Relaxed point defects in Mg7Al22O40 (Cm)

Each is one defect in a periodic cell, named by the atoms that it adds and removes. Nearby atoms may have rearranged, and its site needn't be the most stable one. Unless it was free, the lattice is the bulk crystal's, which may come from another functional.

One interstitial F atom (Al66FMg21O120, atomic moments summing to 0.9 μB), loosely relaxed in r2SCAN:
208
Lattice="9.8203 0 0.0034 4.9101 8.517 0.0017 -3.3578 0 23.1524" pbc="T T T"
O 1.832 0 0.757
O 4.058 1.273 0.775
O 8.967 1.567 0.774
O 6.741 2.839 0.76
O 8.967 4.114 0.777
O 4.057 4.405 0.774
O 11.651 5.678 0.763
O 4.057 6.952 0.774
O 8.968 7.243 0.776
O 6.588 0.001 0.905
O 1.677 2.838 0.903
O 6.585 5.678 0.905
Al 4.946 0 1.842
Al 2.495 1.413 1.834
Al 7.406 1.426 1.835
Al 9.855 2.839 1.843
Al 2.495 4.263 1.835
Al 7.403 4.253 1.836
Al 4.943 5.678 1.842
Al 7.403 7.104 1.835
Al 12.316 7.093 1.838
O 8.214 2.84 2.841
O 3.305 5.678 2.842
O 8.216 8.515 2.842
O 8.048 0.004 2.985
O 5.858 1.265 2.989
O 0.945 1.571 2.984
O 3.135 2.839 2.985
O 10.768 4.102 2.989
O 5.852 4.413 2.989
O 8.037 5.679 2.988
O 5.852 6.945 2.987
O 10.766 7.254 2.99
Mg 0.038 0.001 3.591
Mg 4.948 2.836 3.586
Mg 9.855 5.677 3.57
Al 6.591 0.003 4.157
Al 1.675 2.834 4.156
Al 6.576 5.68 4.159
Mg 8.207 2.842 4.748
Mg 8.214 8.511 4.748
Mg 3.299 5.679 4.753
O 5.122 0.003 5.443
O 2.401 1.568 5.433
O 10.027 2.836 5.426
O 5.121 5.68 5.439
O 12.217 7.265 5.435
O 7.313 1.262 5.455
O 2.398 4.098 5.45
O 7.297 4.415 5.451
O 7.293 6.944 5.451
O 4.963 2.817 5.577
O 9.826 5.679 5.553
O 4.951 8.514 5.595
Al 0.855 1.43 6.495
Al 5.772 1.404 6.511
Al 3.301 2.831 6.518
Al 5.762 4.258 6.5
Al 10.664 4.256 6.486
Al 8.198 5.684 6.505
Al 5.754 7.08 6.515
Al 10.652 7.112 6.485
Al 13.113 8.506 6.524
O 1.633 2.774 7.547
O 11.347 5.771 7.543
O 6.584 0 7.595
O 9.068 1.326 7.608
O 4.169 1.492 7.607
O 6.515 2.823 7.645
O 4.229 4.169 7.555
O 9.056 4.339 7.582
O 6.57 5.679 7.596
O 9.039 7.021 7.593
O 4.159 7.168 7.614
O 6.496 8.509 7.653
Al 8.255 2.832 8.299
Al 3.314 5.638 8.296
Al 8.242 8.514 8.306
Al 0.117 0.037 8.928
Al 5.051 2.783 8.948
Al 9.899 5.651 8.917
F 2.4 4.407 9.063
Al 1.624 2.895 9.44
Al 6.498 5.678 9.435
Al 11.449 8.47 9.449
O 5.627 1.367 9.903
O 0.661 1.458 9.889
O 5.587 4.24 9.89
O 10.218 4.164 9.913
O 8.226 5.693 9.944
O 10.52 7.033 9.885
O 5.638 7.148 9.912
O 8.305 0.011 9.953
O 3.452 2.694 10
O 8.202 2.803 10.039
O 8.329 8.475 10.027
O 3.67 5.856 10.054
Al 4.096 1.379 11.122
Al 8.976 1.441 11.125
Al 4.141 4.233 11.137
Al 8.888 4.258 11.145
Al 8.974 7.083 11.115
Al 4.144 7.174 11.203
O -0.13 0.048 12.177
O 2.557 1.4 12.237
O 7.455 1.428 12.243
O 4.779 2.819 12.176
O 9.679 2.843 12.227
O 2.563 4.278 12.159
O 4.819 5.687 12.25
O 9.627 5.669 12.152
O 2.568 7.093 12.223
O 7.444 7.112 12.236
O 9.711 8.494 12.218
O 7.414 4.233 12.252
Al 1.652 2.84 12.735
Al 6.571 5.685 12.795
Al 11.474 8.514 12.767
Al 7.979 2.829 13.305
Al 3.085 5.676 13.274
Al 7.983 8.511 13.292
Al -0.168 0.016 13.933
Al 4.743 2.832 13.926
Al 9.64 5.677 13.907
O 1.593 0.002 14.534
O 3.872 1.355 14.513
O -1.046 1.485 14.52
O 1.619 2.848 14.523
O 6.5 2.836 14.542
O 8.773 4.201 14.513
O 3.863 4.321 14.491
O 1.592 5.677 14.501
O 3.873 7.045 14.508
O 8.777 7.157 14.512
O 11.438 8.515 14.548
O 6.532 5.682 14.567
Mg -0.087 2.846 15.635
Mg 4.821 5.681 15.64
Mg 9.732 8.514 15.643
Al 2.354 1.445 15.664
Al 7.259 1.397 15.681
Al 2.349 4.237 15.658
Al 7.262 4.284 15.682
Al 2.353 7.124 15.665
Al 7.263 7.077 15.682
O -1.866 0 16.723
O 3.1 0.001 16.708
O 3.044 2.843 16.711
O 8.009 2.842 16.712
O 3.097 5.679 16.696
O 7.953 5.68 16.735
O 5.79 1.297 16.766
O 0.883 1.544 16.753
O 0.883 4.143 16.751
O 5.787 4.379 16.765
O 5.789 6.981 16.767
O 10.704 7.214 16.76
Mg -0.043 0.007 17.425
Mg 4.863 2.838 17.427
Mg 9.777 5.678 17.428
Al 1.539 2.843 17.926
Al 6.444 5.68 17.937
Al 11.359 8.514 17.936
Al 3.128 0.001 18.518
Al 8.037 2.841 18.521
Al 3.128 5.679 18.511
O 7.187 1.366 19.092
O 2.276 1.477 19.084
O -0.043 2.842 19.107
O 2.277 4.206 19.083
O 7.184 4.313 19.093
O 4.865 5.679 19.111
O 7.185 7.046 19.094
O 2.276 7.151 19.087
O 9.777 8.515 19.113
O 0.024 0.003 19.332
O 4.933 2.839 19.334
O 9.844 5.678 19.335
Mg -1.688 0.001 20.315
Al 0.737 1.395 20.33
Al 5.647 1.447 20.332
Mg 3.222 2.841 20.316
Al 5.646 4.232 20.333
Al 0.736 4.287 20.33
Mg 8.132 5.679 20.319
Al 5.647 7.126 20.333
Al 10.557 7.07 20.334
O 6.386 0 21.217
O 1.476 2.841 21.213
O 6.385 5.679 21.217
O 1.453 0.002 21.439
O 6.362 2.84 21.442
O 1.453 5.678 21.439
O -0.715 1.304 21.508
O 4.195 1.537 21.509
O 4.194 4.142 21.51
O 9.105 4.375 21.511
O 9.105 6.981 21.512
O 4.195 7.216 21.509
Mg 3.256 0.001 22.104
Mg 8.165 2.84 22.106
Mg 3.256 5.679 22.104
Al -0.042 0.001 22.646
Al 4.867 2.84 22.648
Al 9.777 5.678 22.65
Mg -3.339 0 23.15
Mg 1.57 2.839 23.15
Mg 6.482 5.678 23.152

One interstitial F atom (Al176FMg56O320, charge -1), relaxed in r2SCAN:
553
Lattice="-9.8203 -11.356 -0.0034 -9.8203 11.356 -0.0034 3.3578 0 -23.1524" pbc="T T T"
Mg -6.433 -5.678 -23.152
Mg -11.341 -2.839 -23.154
Mg -16.25 -0.003 -23.156
Mg -6.43 0.003 -23.153
Mg -1.521 2.839 -23.15
Mg -6.428 5.678 -23.153
O -7.299 -9.793 -22.374
O -7.298 -7.248 -22.377
O -4.619 -5.678 -22.385
O -12.21 -4.406 -22.375
O -2.392 -4.406 -22.371
O -7.298 -4.107 -22.377
O -9.524 -2.835 -22.393
O 0.291 -2.841 -22.386
O -7.299 -1.563 -22.374
O -12.209 -1.268 -22.381
O -2.39 -1.275 -22.373
O -14.436 0.003 -22.392
O -4.616 -0.003 -22.389
O -12.21 1.275 -22.376
O -2.389 1.268 -22.378
O -7.304 1.568 -22.379
O -9.53 2.841 -22.39
O 0.296 2.835 -22.389
O -7.305 4.112 -22.38
O -12.213 4.406 -22.375
O -2.39 4.406 -22.372
O -4.615 5.678 -22.385
O -7.305 7.244 -22.38
O -7.304 9.788 -22.378
O -9.674 -5.678 -22.253
O -4.771 2.836 -22.251
O -4.772 8.52 -22.251
O -4.769 -8.517 -22.24
O -4.769 -2.839 -22.24
O -9.68 0.002 -22.245
O 0.141 -0.002 -22.241
O -9.682 5.678 -22.245
Al -6.411 -8.519 -21.303
Al -8.86 -7.104 -21.318
Al -3.953 -7.092 -21.308
Al -11.314 -5.678 -21.303
Al -8.86 -4.251 -21.318
Al -3.953 -4.264 -21.308
Al -6.411 -2.837 -21.303
Al -13.772 -1.413 -21.319
Al -8.862 -1.423 -21.311
Al -3.951 -1.415 -21.309
Al 0.958 -1.427 -21.31
Al -11.321 0 -21.306
Al -1.5 0 -21.303
Al -13.771 1.414 -21.312
Al -8.862 1.427 -21.313
Al -3.951 1.413 -21.316
Al 0.958 1.423 -21.308
Al -6.412 2.84 -21.311
Al -8.861 4.254 -21.313
Al -3.953 4.259 -21.306
Al -11.322 5.678 -21.306
Al -8.861 7.102 -21.313
Al -3.953 7.097 -21.306
Al -6.412 8.516 -21.31
O -8.047 -8.52 -20.305
O -3.142 -5.678 -20.302
O -8.047 -2.836 -20.305
O -12.96 0.004 -20.308
O -3.14 -0.004 -20.304
O -8.054 2.839 -20.308
O -3.139 5.678 -20.304
O -8.054 8.516 -20.308
O -5.5 -7.253 -20.152
O -10.392 -6.948 -20.17
O -8.208 -5.678 -20.166
O -10.392 -4.408 -20.17
O -5.5 -4.103 -20.152
O -13.134 -2.822 -20.173
O -3.311 -2.841 -20.153
O -15.327 -1.565 -20.167
O -5.499 -1.574 -20.151
O -10.411 -1.264 -20.157
O -0.59 -1.267 -20.155
O -8.222 0.002 -20.158
O 1.599 -0.002 -20.154
O -10.41 1.267 -20.158
O -0.59 1.264 -20.154
O -15.32 1.574 -20.155
O -5.506 1.565 -20.164
O -13.131 2.841 -20.156
O -3.314 2.822 -20.17
O -5.512 4.093 -20.168
O -10.412 4.415 -20.158
O -8.22 5.678 -20.158
O -10.412 6.941 -20.158
O -5.512 7.263 -20.168
Mg -11.319 -2.845 -19.561
Mg -1.495 -2.84 -19.553
Mg -16.228 0.002 -19.55
Mg -11.315 2.84 -19.556
Mg -1.499 2.845 -19.557
Mg -6.398 5.678 -19.556
Mg -6.401 -5.678 -19.544
Mg -6.408 -0.002 -19.547
Al -4.77 -8.517 -18.979
Al -9.648 -5.678 -18.99
Al -4.77 -2.839 -18.979
Al -9.68 0.003 -18.983
Al 0.14 -0.003 -18.98
Al -4.783 2.814 -18.986
Al -9.681 5.678 -18.984
Al -4.783 8.541 -18.986
Mg -8.045 -8.531 -18.391
Mg -3.144 -5.678 -18.392
Mg -8.045 -2.825 -18.392
Mg -12.954 0.01 -18.394
Mg -3.134 -0.01 -18.391
Mg -8.058 2.845 -18.394
Mg -3.139 5.678 -18.387
Mg -8.058 8.511 -18.394
O -11.029 -5.678 -17.776
O -4.093 4.005 -17.762
O -4.093 7.351 -17.761
O -6.227 -8.517 -17.694
O -4.048 -7.253 -17.688
O -8.916 -6.954 -17.68
O -8.916 -4.402 -17.68
O -4.048 -4.103 -17.688
O -6.227 -2.839 -17.694
O -4.046 -1.582 -17.687
O -13.879 -1.535 -17.686
O -8.954 -1.251 -17.695
O 0.863 -1.27 -17.688
O -11.134 0.014 -17.707
O -1.313 -0.014 -17.704
O -8.957 1.27 -17.691
O 0.866 1.25 -17.691
O -4.058 1.535 -17.682
O -13.866 1.582 -17.69
O -6.258 2.815 -17.687
O -8.97 4.418 -17.697
O -11.149 5.678 -17.701
O -8.97 6.938 -17.697
O -6.258 8.541 -17.687
O -11.3 -2.828 -17.567
O -1.492 -2.844 -17.555
O -16.224 0.007 -17.555
O -6.404 -0.007 -17.552
O -11.313 2.844 -17.559
O -1.479 2.828 -17.563
O -6.408 5.678 -17.56
O -6.387 -5.678 -17.549
Al -10.494 -7.096 -16.637
Al -5.591 -7.108 -16.629
Al -8.049 -5.678 -16.621
Al -10.494 -4.26 -16.637
Al -5.591 -4.248 -16.629
Al -12.958 -2.819 -16.624
Al -3.146 -2.843 -16.622
Al -15.415 -1.428 -16.634
Al -10.5 -1.398 -16.632
Al -5.591 -1.429 -16.629
Al -0.681 -1.413 -16.632
Al -8.055 0.004 -16.623
Al 1.766 -0.004 -16.62
Al -15.412 1.429 -16.632
Al -10.502 1.413 -16.636
Al -5.595 1.428 -16.631
Al -0.68 1.398 -16.628
Al -12.966 2.843 -16.625
Al -3.138 2.819 -16.621
Al -5.596 4.247 -16.629
Al -10.506 4.272 -16.635
Al -8.06 5.678 -16.622
F -3.12 5.677 -16.571
Al -10.506 7.084 -16.635
Al -5.596 7.109 -16.628
O -12.1 -1.436 -15.577
O -9.682 0.015 -15.552
O -2.28 1.436 -15.574
O -14.597 2.841 -15.551
O -12.108 4.182 -15.551
O -7.239 4.32 -15.558
O -9.704 5.678 -15.553
O -7.24 7.036 -15.558
O -7.186 -10.019 -15.545
O -9.722 -8.551 -15.508
O -7.181 -7.014 -15.538
O -9.69 -5.678 -15.545
O -4.849 -5.678 -15.495
O -7.181 -4.342 -15.538
O -2.288 -4.182 -15.547
O -14.597 -2.839 -15.549
O -9.722 -2.805 -15.508
O -4.777 -2.841 -15.547
O -2.285 -1.516 -15.544
O -7.186 -1.337 -15.545
O -14.679 0.009 -15.496
O -4.859 -0.009 -15.492
O 0.138 -0.015 -15.548
O -7.196 1.331 -15.539
O -12.105 1.516 -15.548
O -9.775 2.839 -15.501
O -4.776 2.839 -15.546
O -9.775 8.517 -15.501
O -7.196 10.025 -15.539
O -12.004 -4.003 -15.439
O -2.183 4.002 -15.435
O -5.016 5.679 -15.411
Al -12.927 0.013 -14.852
Al -3.101 5.679 -14.891
Al -8.004 -8.521 -14.849
Al -3.106 -5.678 -14.845
Al -8.004 -2.835 -14.849
Al -3.107 -0.013 -14.849
Al -8.025 2.833 -14.848
Al -8.025 8.523 -14.848
Al -6.321 -5.678 -14.202
Al -11.211 -2.847 -14.199
Al -1.417 -2.837 -14.204
Al -16.142 -0.001 -14.206
Al -6.322 0.002 -14.203
Al -11.237 2.838 -14.207
Al -1.39 2.847 -14.196
Al -6.354 5.678 -14.177
Al -9.764 -5.678 -13.686
Al -14.675 -2.846 -13.693
Al -4.853 -2.839 -13.693
Al -9.764 0.001 -13.699
Al 0.056 -0.001 -13.696
Al -14.674 2.839 -13.696
Al -4.854 2.846 -13.69
Al -9.772 5.678 -13.701
O -5.783 -7.1 -13.256
O -5.783 -4.256 -13.256
O -15.613 -1.426 -13.262
O -10.701 -1.411 -13.262
O -5.789 -1.424 -13.259
O -0.881 -1.415 -13.26
O -15.609 1.424 -13.262
O -10.701 1.415 -13.264
O -5.792 1.426 -13.258
O -0.881 1.411 -13.259
O -10.705 4.263 -13.264
O -10.705 7.094 -13.264
O -10.666 -7.102 -13.216
O -7.994 -5.678 -13.224
O -10.666 -4.254 -13.216
O -12.917 -2.825 -13.207
O -3.092 -2.841 -13.226
O -8.002 -0.005 -13.227
O 1.819 0.005 -13.223
O -12.912 2.841 -13.229
O -3.096 2.825 -13.203
O -5.818 4.241 -13.238
O -8.017 5.678 -13.221
O -3.05 5.678 -13.16
O -5.818 7.115 -13.238
O -7.97 -8.515 -13.13
O -3.07 -5.678 -13.128
O -7.97 -2.841 -13.13
O -12.893 0.009 -13.132
O -3.073 -0.008 -13.129
O -7.996 2.828 -13.128
O -7.996 8.528 -13.128
Al -12.214 -4.262 -12.052
Al -7.308 -9.928 -12.042
Al -7.306 -7.102 -12.041
Al -7.306 -4.253 -12.041
Al -2.398 -4.264 -12.04
Al -12.227 -1.415 -12.047
Al -7.308 -1.428 -12.042
Al -2.398 -1.413 -12.041
Al -12.218 1.413 -12.044
Al -7.31 1.423 -12.043
Al -2.406 1.416 -12.043
Al -7.318 4.245 -12.037
Al -12.219 4.264 -12.044
Al -2.394 4.262 -12.049
Al -7.318 7.111 -12.037
Al -7.31 9.933 -12.043
O -6.631 -5.678 -11.019
O -11.548 -2.835 -11.015
O -1.726 -2.839 -11.019
O -16.458 0.002 -11.023
O -6.638 -0.002 -11.02
O -11.546 2.839 -11.022
O -1.728 2.835 -11.012
O -6.649 5.678 -11.015
O -8.839 -9.923 -10.937
O -6.587 -8.516 -10.942
O -8.834 -7.105 -10.933
O -11.506 -5.678 -10.944
O -13.75 -4.27 -10.944
O -8.834 -4.25 -10.933
O -3.928 -4.269 -10.936
O -6.587 -2.84 -10.943
O -13.754 -1.404 -10.935
O -8.839 -1.433 -10.937
O -3.929 -1.411 -10.936
O -11.503 0 -10.947
O -1.683 0 -10.943
O -13.749 1.411 -10.939
O -8.842 1.425 -10.936
O -3.934 1.404 -10.932
O -6.596 2.835 -10.938
O -8.846 4.243 -10.934
O -13.748 4.269 -10.94
O -3.93 4.271 -10.941
O -11.499 5.678 -10.947
O -8.846 7.114 -10.934
O -6.596 8.521 -10.938
O -8.842 9.931 -10.936
Al -9.733 -5.678 -10.404
Al -14.64 -2.839 -10.406
Al -4.819 -2.84 -10.399
Al -9.733 -0.005 -10.403
Al 0.087 0.005 -10.399
Al -14.639 2.84 -10.402
Al -4.82 2.84 -10.403
Al -9.729 5.678 -10.401
Al -8.314 -8.515 -9.884
Al -13.224 -5.678 -9.892
Al -8.314 -2.84 -9.884
Al -13.226 0.002 -9.885
Al -3.406 -0.001 -9.882
Al -8.317 2.834 -9.883
Al -13.224 5.678 -9.887
Al -8.317 8.523 -9.883
Al -6.649 -5.678 -9.265
Al -11.56 -2.839 -9.265
Al -1.738 -2.838 -9.265
Al -16.469 0.001 -9.269
Al -6.649 -0.001 -9.266
Al -11.559 2.839 -9.268
Al -1.74 2.839 -9.261
Al -6.65 5.678 -9.263
O -7.514 -9.876 -8.656
O -7.513 -7.156 -8.655
O -12.426 -4.318 -8.658
O -2.603 -4.318 -8.656
O -7.513 -4.199 -8.655
O -7.514 -1.48 -8.656
O -12.425 -1.359 -8.657
O -2.604 -1.361 -8.654
O -12.424 1.361 -8.658
O -2.605 1.36 -8.653
O -7.515 1.477 -8.655
O -7.516 4.198 -8.656
O -12.423 4.318 -8.659
O -2.606 4.318 -8.655
O -7.516 7.158 -8.656
O -7.515 9.88 -8.655
O -9.793 -8.516 -8.64
O -9.764 -5.678 -8.618
O -4.882 -5.678 -8.64
O -14.674 -2.839 -8.621
O -9.793 -2.839 -8.64
O -4.853 -2.84 -8.615
O -14.705 0.002 -8.642
O -9.764 -0.002 -8.617
O -4.885 -0.002 -8.638
O 0.056 0.003 -8.614
O -14.673 2.84 -8.618
O -9.795 2.837 -8.64
O -4.854 2.839 -8.617
O -9.764 5.678 -8.617
O -4.884 5.678 -8.641
O -9.795 8.519 -8.64
Al -9.029 -9.958 -7.497
Mg -6.56 -8.516 -7.527
Al -9.029 -7.074 -7.498
Mg -11.471 -5.678 -7.531
Al -9.029 -4.282 -7.498
Al -13.94 -4.235 -7.501
Al -4.118 -4.236 -7.496
Mg -6.56 -2.839 -7.527
Al -13.939 -1.443 -7.5
Al -9.029 -1.398 -7.498
Al -4.119 -1.443 -7.496
Mg -11.471 0 -7.529
Mg -1.65 0.001 -7.526
Al -13.939 1.443 -7.499
Al -9.029 1.395 -7.497
Al -4.119 1.443 -7.497
Mg -6.56 2.839 -7.528
Al -13.938 4.236 -7.499
Al -4.12 4.235 -7.498
Al -9.028 4.281 -7.497
Mg -11.47 5.678 -7.53
Al -9.028 7.075 -7.497
Mg -6.56 8.518 -7.528
Al -9.029 9.961 -7.497
O -8.28 -8.516 -6.455
O -13.191 -5.678 -6.458
O -8.28 -2.839 -6.455
O -13.191 0.001 -6.457
O -3.371 -0.001 -6.454
O -8.281 2.838 -6.455
O -13.189 5.678 -6.457
O -8.281 8.518 -6.455
O -5.586 -7.217 -6.399
O -10.497 -6.976 -6.401
O -8.335 -5.678 -6.439
O -10.497 -4.379 -6.401
O -5.586 -4.139 -6.399
O -13.245 -2.839 -6.442
O -3.424 -2.84 -6.438
O -15.407 -1.54 -6.403
O -5.587 -1.541 -6.399
O -10.497 -1.299 -6.4
O -0.677 -1.298 -6.397
O -18.155 0.001 -6.443
O -8.335 -0.001 -6.439
O -10.497 1.298 -6.401
O -0.677 1.299 -6.397
O -15.407 1.541 -6.402
O -5.587 1.54 -6.4
O -13.245 2.84 -6.441
O -3.425 2.839 -6.438
O -5.587 4.138 -6.4
O -10.497 4.379 -6.401
O -8.335 5.678 -6.439
O -10.497 6.977 -6.401
O -5.587 7.219 -6.4
Mg -11.424 -8.516 -5.74
Mg -6.513 -5.678 -5.737
Mg -11.424 -2.839 -5.74
Mg -16.333 0.001 -5.741
Mg -6.513 0 -5.738
Mg -11.422 2.839 -5.74
Mg -6.512 5.678 -5.738
Mg -11.422 8.517 -5.74
Al -9.836 -5.678 -5.234
Al -14.746 -2.839 -5.236
Al -4.925 -2.84 -5.232
Al -9.836 0 -5.234
Al -0.015 0.001 -5.23
Al -14.746 2.84 -5.235
Al -4.925 2.839 -5.233
Al -9.835 5.678 -5.234
Al -8.246 -8.517 -4.645
Al -13.156 -5.678 -4.648
Al -8.246 -2.839 -4.645
Al -13.156 0.001 -4.647
Al -3.335 0 -4.644
Al -8.245 2.839 -4.646
Al -13.155 5.678 -4.647
Al -8.245 8.517 -4.646
O -9.096 -9.991 -4.069
O -9.096 -7.043 -4.068
O -9.096 -4.313 -4.068
O -14.006 -4.203 -4.071
O -4.187 -4.205 -4.067
O -14.006 -1.474 -4.071
O -4.186 -1.475 -4.068
O -9.096 -1.365 -4.069
O -9.096 1.365 -4.069
O -14.007 1.475 -4.071
O -4.186 1.474 -4.068
O -14.007 4.205 -4.071
O -4.186 4.204 -4.068
O -9.096 4.313 -4.069
O -9.096 7.043 -4.069
O -9.096 9.991 -4.069
O -11.415 -5.678 -4.046
O -16.325 -2.838 -4.048
O -6.505 -2.84 -4.044
O -11.415 0.001 -4.047
O -1.595 0 -4.043
O -16.325 2.84 -4.048
O -6.505 2.839 -4.045
O -11.415 5.678 -4.047
O -11.347 -8.517 -3.826
O -6.438 -5.678 -3.823
O -11.347 -2.838 -3.826
O -16.257 0.001 -3.828
O -6.437 -0.001 -3.825
O -11.347 2.839 -3.827
O -6.437 5.678 -3.825
O -11.347 8.517 -3.827
Al -10.633 -9.91 -2.828
Al -10.633 -7.125 -2.827
Al -5.724 -7.07 -2.825
Mg -8.148 -5.678 -2.839
Al -5.724 -4.286 -2.825
Al -10.633 -4.231 -2.827
Mg -13.057 -2.838 -2.842
Mg -3.237 -2.839 -2.84
Al -15.543 -1.392 -2.829
Al -10.633 -1.445 -2.828
Al -5.723 -1.393 -2.826
Mg -17.967 0 -2.844
Mg -8.147 0 -2.84
Al -15.543 1.393 -2.83
Al -10.633 1.447 -2.828
Al -5.723 1.392 -2.826
Mg -13.058 2.839 -2.843
Mg -3.237 2.839 -2.839
Al -10.633 4.232 -2.828
Al -5.723 4.286 -2.825
Mg -8.147 5.678 -2.84
Al -10.633 7.124 -2.828
Al -5.723 7.071 -2.825
Al -10.633 9.909 -2.828
O -9.893 -5.678 -1.939
O -14.802 -2.838 -1.941
O -4.983 -2.84 -1.938
O -9.892 0.001 -1.94
O -0.072 -0.001 -1.936
O -14.803 2.84 -1.942
O -4.982 2.839 -1.937
O -9.893 5.678 -1.94
O -9.912 -8.518 -1.716
O -5.004 -5.678 -1.712
O -9.912 -2.838 -1.716
O -14.823 0.002 -1.718
O -5.002 -0.002 -1.715
O -9.914 2.839 -1.717
O -5.003 5.678 -1.715
O -9.914 8.517 -1.717
O -12.082 -7.217 -1.645
O -7.174 -6.979 -1.641
O -7.174 -4.377 -1.641
O -12.082 -4.139 -1.645
O -12.082 -1.536 -1.646
O -2.264 -1.538 -1.643
O -16.993 -1.3 -1.647
O -7.173 -1.302 -1.644
O -16.993 1.303 -1.647
O -7.172 1.3 -1.644
O -12.084 1.538 -1.646
O -2.262 1.536 -1.642
O -12.084 4.141 -1.647
O -7.172 4.378 -1.643
O -7.172 6.978 -1.643
O -12.084 7.215 -1.647
Mg -13.019 -5.678 -1.054
Mg -8.109 2.839 -1.052
Mg -8.109 8.517 -1.052
Mg -8.11 -8.517 -1.046
Mg -8.11 -2.838 -1.046
Mg -13.019 0.001 -1.049
Mg -3.199 -0.001 -1.046
Mg -13.019 5.678 -1.05
Al -11.403 -8.52 -0.507
Al -6.496 -5.678 -0.503
Al -11.403 -2.836 -0.507
Al -16.313 0.002 -0.509
Al -6.493 -0.002 -0.506
Al -11.407 2.84 -0.508
Al -6.494 5.678 -0.502
Al -11.407 8.516 -0.508
Mg -4.879 -2.841 0
Mg -14.7 2.841 -0.003
